Relaxed structures from a DFT study of interstitial Fe at the Lomer edge dislocation in Si (Fd-3m)

They can include metastable forms and reference structures, such as a clean host or a free molecule. Learned potentials proposed many of the starting structures, and made any amorphous part.

The defect in the dipole's cell (FeSi560, net moment 2 μB), relaxed in r2SCAN:
561
Lattice="19.118 -19.3038 -1.9265 19.1181 19.3038 1.9234 0 0 15.3992" pbc="T T T"
Si 19.198 -17.249 -0.001
Si 21.215 -15.866 -0.002
Si 17.39 -15.84 -0.001
Si 15.892 -11.68 -0.001
Si 19.627 -11.74 -0.002
Si 23.468 -11.733 -0.002
Si 12.125 -11.556 -0.001
Si 25.447 -10.369 -0.004
Si 10.193 -10.291 -0.001
Si 14.049 -10.293 -0.001
Si 17.782 -10.319 -0.001
Si 21.55 -10.346 -0.002
Si 8.273 -6.472 -0.001
Si 12.114 -6.471 -0.001
Si 15.825 -6.309 -0.001
Si 19.53 -6.193 -0.002
Si 23.396 -6.166 -0.011
Si 27.352 -6.049 0.003
Si 31.274 -6.038 -0.01
Si 10.193 -5.237 -0.001
Si 6.49 -5.022 -0.001
Si 13.897 -5.022 -0.001
Si 17.577 -4.815 -0.002
Si 21.395 -4.806 -0.002
Si 25.281 -4.734 -0.003
Si 33.335 -4.74 -0.003
Si 29.319 -4.573 -0.001
Si 9.003 -1.244 -0.001
Si 11.384 -1.244 -0.001
Si 5.41 -0.765 0
Si 14.976 -0.764 -0.001
Si 1.54 -0.709 0
Si 18.847 -0.708 -0.001
Si 22.717 -0.66 0.003
Si 35.903 -0.665 -0.003
Si 26.662 -0.558 -0.002
Si 31.964 -0.541 -0.002
Si 18.848 -18.592 1.923
Si 17.579 -14.485 1.924
Si 21.394 -14.496 1.923
Si 19.53 -13.106 1.923
Si 23.395 -13.135 1.923
Si 15.825 -12.993 1.924
Si 10.193 -9.011 1.924
Si 14.049 -9.009 1.924
Si 17.782 -8.983 1.923
Si 21.551 -8.952 1.922
Si 25.444 -8.934 1.92
Si 29.315 -8.925 1.92
Si 8.261 -7.746 1.924
Si 12.125 -7.746 1.924
Si 15.892 -7.622 1.924
Si 19.626 -7.561 1.923
Si 23.468 -7.564 1.919
Si 27.373 -7.484 1.934
Si 10.193 -3.992 1.924
Si 6.583 -3.721 1.924
Si 13.805 -3.721 1.924
Si 17.389 -3.459 1.923
Si 21.217 -3.434 1.922
Si 25.168 -3.334 1.919
Si 33.461 -3.341 1.922
Si 29.307 -3.103 1.917
Si 8.505 -2.477 1.924
Si 11.882 -2.478 1.924
Si 4.986 -2.098 1.925
Si 15.401 -2.097 1.923
Si 19.198 -2.052 1.923
Si 23.057 -2.017 1.923
Si 35.568 -2.019 1.922
Si 27.06 -1.891 1.926
Si 31.566 -1.892 1.921
Si 7.938 1.896 1.924
Si 12.448 1.895 1.924
Si 3.937 2.022 1.925
Si 16.45 2.022 1.924
Si 20.305 2.058 1.924
Si 24.104 2.099 1.923
Si 34.522 2.102 1.922
Si 27.621 2.475 1.919
Si 31 2.478 1.921
Si 10.193 3.111 1.924
Si 6.043 3.343 1.924
Si 14.343 3.343 1.924
Si 18.289 3.44 1.924
Si 22.117 3.461 1.924
Si 25.701 3.723 1.923
Si 32.922 3.722 1.922
Si 29.31 3.99 1.921
Si 8.257 7.485 1.923
Si 12.132 7.482 1.925
Si 16.037 7.57 1.925
Si 19.879 7.564 1.924
Si 23.612 7.624 1.923
Si 27.38 7.747 1.923
Si 10.195 8.926 1.923
Si 14.058 8.934 1.925
Si 17.955 8.957 1.924
Si 21.723 8.985 1.923
Si 25.456 9.01 1.923
Si 23.68 12.995 1.923
Si 16.11 13.137 1.924
Si 19.975 13.109 1.924
Si 18.111 14.498 1.924
Si 21.927 14.488 1.923
Si 19.197 -17.249 3.848
Si 21.215 -15.866 3.848
Si 17.389 -15.841 3.848
Si 15.892 -11.68 3.849
Si 19.628 -11.738 3.847
Si 23.468 -11.732 3.847
Si 12.124 -11.557 3.849
Si 25.448 -10.367 3.848
Si 10.193 -10.291 3.849
Si 14.048 -10.294 3.849
Si 17.782 -10.319 3.848
Si 21.551 -10.343 3.847
Si 8.273 -6.472 3.849
Si 12.114 -6.471 3.849
Si 15.825 -6.309 3.849
Si 19.53 -6.193 3.848
Si 23.396 -6.163 3.846
Si 27.349 -6.023 3.849
Si 31.274 -6.031 3.845
Si 10.193 -5.238 3.849
Si 6.49 -5.022 3.849
Si 13.897 -5.022 3.849
Si 17.577 -4.815 3.848
Si 21.394 -4.804 3.847
Si 25.285 -4.733 3.845
Si 33.336 -4.738 3.847
Si 29.314 -4.564 3.844
Si 9.002 -1.244 3.849
Si 11.384 -1.244 3.849
Si 5.41 -0.765 3.85
Si 14.976 -0.764 3.848
Si 1.539 -0.709 3.849
Si 18.848 -0.709 3.848
Si 22.72 -0.665 3.847
Si 35.902 -0.666 3.847
Si 26.663 -0.541 3.849
Si 31.961 -0.542 3.847
Si 7.545 0.545 3.849
Si 12.841 0.545 3.849
Si 3.603 0.668 3.849
Si 16.784 0.669 3.848
Si 20.656 0.713 3.848
Si 24.528 0.768 3.848
Si 34.096 0.768 3.847
Si 28.121 1.247 3.847
Si 30.503 1.246 3.848
Si 10.193 4.573 3.849
Si 6.169 4.742 3.849
Si 14.218 4.74 3.85
Si 18.111 4.809 3.849
Si 21.928 4.818 3.848
Si 25.608 5.024 3.847
Si 33.015 5.024 3.847
Si 29.311 5.237 3.846
Si 8.231 6.037 3.848
Si 12.156 6.035 3.85
Si 16.109 6.169 3.85
Si 19.975 6.197 3.849
Si 23.68 6.311 3.848
Si 27.391 6.473 3.848
Si 31.231 6.472 3.846
Si 17.955 10.348 3.849
Si 21.723 10.321 3.848
Si 25.456 10.294 3.848
Si 14.057 10.371 3.849
Si 16.037 11.735 3.849
Si 19.878 11.742 3.849
Si 23.613 11.682 3.848
Si 12.132 11.824 3.847
Si 22.117 15.844 3.848
Si 18.29 15.869 3.848
Si 20.308 17.251 3.848
Si 18.848 -18.593 5.773
Si 17.579 -14.484 5.772
Si 21.394 -14.495 5.773
Si 19.531 -13.105 5.772
Si 23.395 -13.134 5.772
Si 15.825 -12.993 5.774
Si 10.193 -9.011 5.774
Si 14.049 -9.009 5.773
Si 17.782 -8.983 5.773
Si 21.551 -8.953 5.772
Si 25.448 -8.93 5.772
Si 29.313 -8.923 5.772
Si 8.261 -7.747 5.774
Si 12.125 -7.746 5.774
Si 15.892 -7.622 5.773
Si 19.626 -7.56 5.773
Si 23.469 -7.565 5.772
Si 27.376 -7.479 5.772
Si 10.193 -3.992 5.774
Si 6.583 -3.721 5.774
Si 13.805 -3.721 5.774
Si 17.388 -3.459 5.773
Si 21.215 -3.434 5.772
Si 25.159 -3.336 5.772
Si 33.462 -3.34 5.772
Si 29.314 -3.104 5.772
Si 8.505 -2.477 5.774
Si 11.882 -2.478 5.774
Si 4.986 -2.098 5.774
Si 15.401 -2.097 5.773
Si 19.197 -2.052 5.773
Si 23.054 -2.016 5.773
Si 35.568 -2.019 5.772
Si 27.057 -1.892 5.772
Si 31.568 -1.891 5.772
Si 7.938 1.896 5.774
Si 12.448 1.895 5.774
Si 3.937 2.022 5.774
Si 16.45 2.022 5.774
Si 20.307 2.056 5.773
Si 24.103 2.101 5.773
Si 34.52 2.101 5.772
Si 27.623 2.48 5.772
Si 31.001 2.479 5.773
Si 10.193 3.111 5.774
Si 6.043 3.344 5.774
Si 14.343 3.343 5.774
Si 18.29 3.438 5.774
Si 22.116 3.462 5.773
Si 25.7 3.724 5.773
Si 32.923 3.723 5.772
Si 29.312 3.994 5.773
Si 8.257 7.485 5.773
Si 12.13 7.485 5.773
Si 16.036 7.571 5.774
Si 19.879 7.564 5.773
Si 23.612 7.624 5.773
Si 27.38 7.747 5.773
Si 10.193 8.929 5.774
Si 14.057 8.936 5.774
Si 17.955 8.957 5.774
Si 21.723 8.985 5.773
Si 25.456 9.01 5.773
Si 23.68 12.994 5.773
Si 16.11 13.138 5.774
Si 19.975 13.109 5.773
Si 18.111 14.498 5.773
Si 21.927 14.488 5.773
Si 19.198 -17.249 7.698
Si 21.215 -15.866 7.697
Si 17.39 -15.84 7.697
Si 15.893 -11.68 7.698
Si 19.628 -11.739 7.698
Si 23.468 -11.732 7.697
Si 12.125 -11.556 7.699
Si 25.449 -10.367 7.696
Si 10.193 -10.291 7.699
Si 14.049 -10.293 7.699
Si 17.782 -10.318 7.698
Si 21.551 -10.344 7.697
Si 8.273 -6.472 7.699
Si 12.114 -6.471 7.699
Si 15.825 -6.309 7.698
Si 19.53 -6.193 7.698
Si 23.396 -6.163 7.698
Si 27.349 -6.023 7.694
Si 31.274 -6.031 7.699
Si 10.193 -5.237 7.699
Si 6.49 -5.022 7.699
Si 13.897 -5.022 7.699
Si 17.577 -4.815 7.698
Si 21.394 -4.805 7.697
Si 25.285 -4.733 7.699
Si 33.336 -4.738 7.698
Si 29.314 -4.564 7.7
Si 9.002 -1.244 7.699
Si 11.384 -1.244 7.699
Si 5.41 -0.765 7.699
Si 14.976 -0.764 7.698
Si 1.539 -0.709 7.699
Si 18.849 -0.709 7.698
Si 22.72 -0.664 7.698
Si 35.902 -0.666 7.697
Si 26.663 -0.541 7.696
Si 31.961 -0.543 7.698
Si 7.545 0.545 7.699
Si 12.841 0.545 7.699
Si 3.603 0.668 7.699
Si 16.784 0.669 7.698
Si 20.656 0.713 7.698
Si 24.528 0.768 7.697
Si 34.096 0.768 7.697
Si 28.121 1.247 7.697
Si 30.503 1.246 7.698
Si 10.193 4.573 7.699
Si 6.169 4.742 7.699
Si 14.217 4.741 7.699
Si 18.111 4.809 7.698
Si 21.928 4.818 7.698
Si 25.608 5.024 7.698
Si 33.015 5.024 7.698
Si 29.311 5.237 7.699
Si 8.231 6.037 7.699
Si 12.155 6.037 7.699
Si 16.109 6.169 7.699
Si 19.975 6.197 7.698
Si 23.68 6.311 7.698
Si 27.391 6.473 7.698
Si 31.232 6.472 7.698
Si 17.955 10.348 7.699
Si 21.723 10.321 7.698
Si 25.456 10.294 7.698
Si 14.056 10.372 7.699
Si 16.037 11.736 7.699
Si 19.878 11.742 7.698
Si 23.613 11.682 7.698
Si 12.13 11.825 7.699
Si 22.117 15.844 7.698
Si 18.291 15.869 7.699
Si 20.308 17.251 7.698
Si 18.849 -18.592 9.623
Si 17.579 -14.485 9.622
Si 21.394 -14.496 9.622
Si 19.53 -13.107 9.622
Si 23.395 -13.135 9.622
Si 15.825 -12.993 9.623
Si 10.194 -9.011 9.624
Si 14.049 -9.009 9.623
Si 17.782 -8.983 9.623
Si 21.551 -8.953 9.623
Si 25.444 -8.933 9.624
Si 29.315 -8.925 9.624
Si 8.261 -7.746 9.624
Si 12.125 -7.746 9.624
Si 15.892 -7.622 9.623
Si 19.626 -7.56 9.623
Si 23.468 -7.564 9.624
Si 27.373 -7.484 9.609
Si 10.193 -3.992 9.624
Si 6.583 -3.721 9.624
Si 13.805 -3.721 9.623
Si 17.389 -3.459 9.623
Si 21.217 -3.435 9.623
Si 25.168 -3.334 9.624
Si 33.461 -3.341 9.623
Si 29.307 -3.103 9.628
Si 8.505 -2.477 9.623
Si 11.882 -2.478 9.624
Si 4.986 -2.098 9.624
Si 15.401 -2.097 9.623
Si 19.198 -2.052 9.623
Si 23.057 -2.017 9.622
Si 35.568 -2.019 9.622
Si 27.061 -1.892 9.618
Si 31.567 -1.892 9.623
Si 7.938 1.896 9.624
Si 12.448 1.896 9.623
Si 3.938 2.022 9.624
Si 16.45 2.022 9.623
Si 20.305 2.058 9.622
Si 24.104 2.099 9.623
Si 34.522 2.102 9.621
Si 27.621 2.475 9.625
Si 31 2.477 9.624
Si 10.193 3.111 9.624
Si 6.043 3.344 9.623
Si 14.343 3.343 9.623
Si 18.289 3.439 9.623
Si 22.117 3.461 9.623
Si 25.701 3.723 9.622
Si 32.922 3.722 9.622
Si 29.31 3.99 9.624
Si 8.257 7.485 9.624
Si 12.13 7.485 9.624
Si 16.036 7.571 9.623
Si 19.879 7.564 9.623
Si 23.612 7.624 9.623
Si 27.38 7.748 9.623
Si 10.193 8.929 9.623
Si 14.057 8.936 9.623
Si 17.955 8.957 9.624
Si 21.723 8.985 9.623
Si 25.456 9.011 9.623
Si 23.68 12.995 9.623
Si 16.11 13.138 9.624
Si 19.975 13.11 9.623
Si 18.111 14.498 9.624
Si 21.927 14.488 9.623
Si 19.198 -17.249 11.548
Si 21.215 -15.866 11.547
Si 17.39 -15.84 11.548
Si 15.892 -11.68 11.548
Si 19.627 -11.74 11.547
Si 23.468 -11.733 11.547
Si 12.125 -11.556 11.548
Si 25.448 -10.369 11.548
Si 10.193 -10.291 11.549
Si 14.048 -10.293 11.548
Si 17.782 -10.319 11.548
Si 21.55 -10.346 11.546
Si 8.273 -6.472 11.549
Si 12.114 -6.471 11.548
Si 15.825 -6.309 11.548
Si 19.53 -6.193 11.547
Si 27.352 -6.048 11.541
Si 10.193 -5.237 11.549
Si 6.49 -5.022 11.549
Si 13.897 -5.022 11.548
Si 17.577 -4.815 11.548
Si 21.395 -4.806 11.547
Si 25.281 -4.734 11.545
Si 33.335 -4.74 11.548
Si 29.319 -4.573 11.545
Si 9.002 -1.244 11.548
Si 11.384 -1.244 11.549
Si 5.41 -0.765 11.549
Si 14.976 -0.764 11.548
Si 1.54 -0.709 11.549
Si 18.847 -0.708 11.547
Si 22.717 -0.66 11.542
Si 35.903 -0.665 11.547
Si 26.662 -0.558 11.546
Si 31.964 -0.541 11.546
Si 7.545 0.545 11.549
Si 12.841 0.545 11.548
Si 3.603 0.669 11.549
Si 16.783 0.669 11.548
Si 20.653 0.716 11.546
Si 24.531 0.764 11.547
Si 34.098 0.771 11.546
Si 28.117 1.237 11.549
Si 30.501 1.243 11.548
Si 10.193 4.573 11.548
Si 6.169 4.742 11.548
Si 14.218 4.74 11.548
Si 18.111 4.809 11.548
Si 21.928 4.817 11.548
Si 25.608 5.023 11.548
Si 33.015 5.024 11.547
Si 29.311 5.238 11.548
Si 8.231 6.037 11.549
Si 12.156 6.035 11.548
Si 16.109 6.169 11.548
Si 19.976 6.196 11.548
Si 23.68 6.311 11.548
Si 27.391 6.473 11.548
Si 31.232 6.472 11.547
Si 17.955 10.348 11.548
Si 21.723 10.321 11.548
Si 25.456 10.295 11.548
Si 14.057 10.371 11.549
Si 16.037 11.735 11.549
Si 19.878 11.742 11.548
Si 23.613 11.682 11.547
Si 22.117 15.844 11.548
Si 18.29 15.869 11.549
Si 20.308 17.251 11.548
Si 23.395 -6.167 11.555
Si 31.274 -6.038 11.554
Si 12.132 11.824 11.551
Si 18.849 -18.592 13.473
Si 17.579 -14.485 13.473
Si 21.394 -14.496 13.472
Si 19.531 -13.106 13.472
Si 23.395 -13.135 13.472
Si 15.825 -12.992 13.473
Si 10.193 -9.011 13.474
Si 14.049 -9.009 13.473
Si 17.782 -8.983 13.473
Si 21.548 -8.957 13.472
Si 25.443 -8.933 13.472
Si 29.322 -8.928 13.472
Si 8.261 -7.746 13.474
Si 12.125 -7.746 13.473
Si 15.892 -7.622 13.473
Si 19.625 -7.561 13.472
Si 23.466 -7.572 13.472
Si 27.379 -7.505 13.472
Fe 27.294 -4.626 13.473
Si 10.194 -3.992 13.474
Si 6.583 -3.721 13.474
Si 13.805 -3.721 13.473
Si 17.39 -3.458 13.472
Si 21.218 -3.436 13.472
Si 25.149 -3.341 13.471
Si 33.466 -3.342 13.472
Si 29.293 -3.12 13.471
Si 8.505 -2.477 13.473
Si 11.883 -2.477 13.474
Si 4.986 -2.098 13.474
Si 15.402 -2.097 13.473
Si 19.199 -2.05 13.472
Si 23.045 -2.003 13.472
Si 35.571 -2.019 13.472
Si 27.087 -1.899 13.472
Si 31.579 -1.888 13.472
Si 7.938 1.896 13.473
Si 12.448 1.895 13.473
Si 3.937 2.022 13.474
Si 16.45 2.022 13.473
Si 20.306 2.057 13.472
Si 24.106 2.097 13.472
Si 34.521 2.102 13.471
Si 27.622 2.475 13.472
Si 31 2.477 13.472
Si 10.193 3.111 13.473
Si 6.043 3.344 13.473
Si 14.343 3.343 13.473
Si 18.289 3.439 13.473
Si 22.118 3.46 13.473
Si 25.701 3.721 13.472
Si 32.922 3.723 13.472
Si 29.311 3.991 13.472
Si 8.258 7.485 13.474
Si 12.132 7.482 13.473
Si 16.037 7.57 13.473
Si 19.879 7.563 13.473
Si 23.612 7.624 13.472
Si 27.38 7.748 13.472
Si 10.196 8.926 13.474
Si 14.058 8.935 13.473
Si 17.955 8.957 13.473
Si 21.723 8.985 13.473
Si 25.456 9.011 13.473
Si 23.68 12.995 13.472
Si 16.11 13.137 13.473
Si 19.975 13.109 13.473
Si 18.111 14.498 13.473
Si 21.927 14.488 13.473
Si 7.545 0.545 15.399
Si 12.841 0.545 15.398
Si 3.603 0.669 15.399
Si 16.783 0.669 15.398
Si 20.652 0.716 15.398
Si 24.531 0.765 15.398
Si 34.098 0.77 15.397
Si 28.117 1.237 15.395
Si 30.501 1.243 15.396
Si 10.194 4.572 15.398
Si 6.169 4.741 15.398
Si 14.218 4.74 15.399
Si 18.111 4.809 15.398
Si 21.928 4.817 15.398
Si 25.608 5.023 15.397
Si 33.015 5.024 15.397
Si 29.311 5.238 15.396
Si 8.232 6.036 15.398
Si 12.156 6.035 15.398
Si 16.109 6.169 15.399
Si 19.976 6.196 15.398
Si 23.68 6.311 15.397
Si 27.391 6.473 15.397
Si 31.232 6.473 15.397
Si 17.956 10.348 15.398
Si 21.723 10.321 15.397
Si 25.456 10.295 15.397
Si 14.061 10.368 15.398
Si 16.038 11.735 15.399
Si 19.879 11.742 15.398
Si 23.613 11.682 15.397
Si 12.136 11.817 15.398
Si 22.118 15.844 15.398
Si 18.292 15.869 15.398
Si 20.309 17.252 15.398
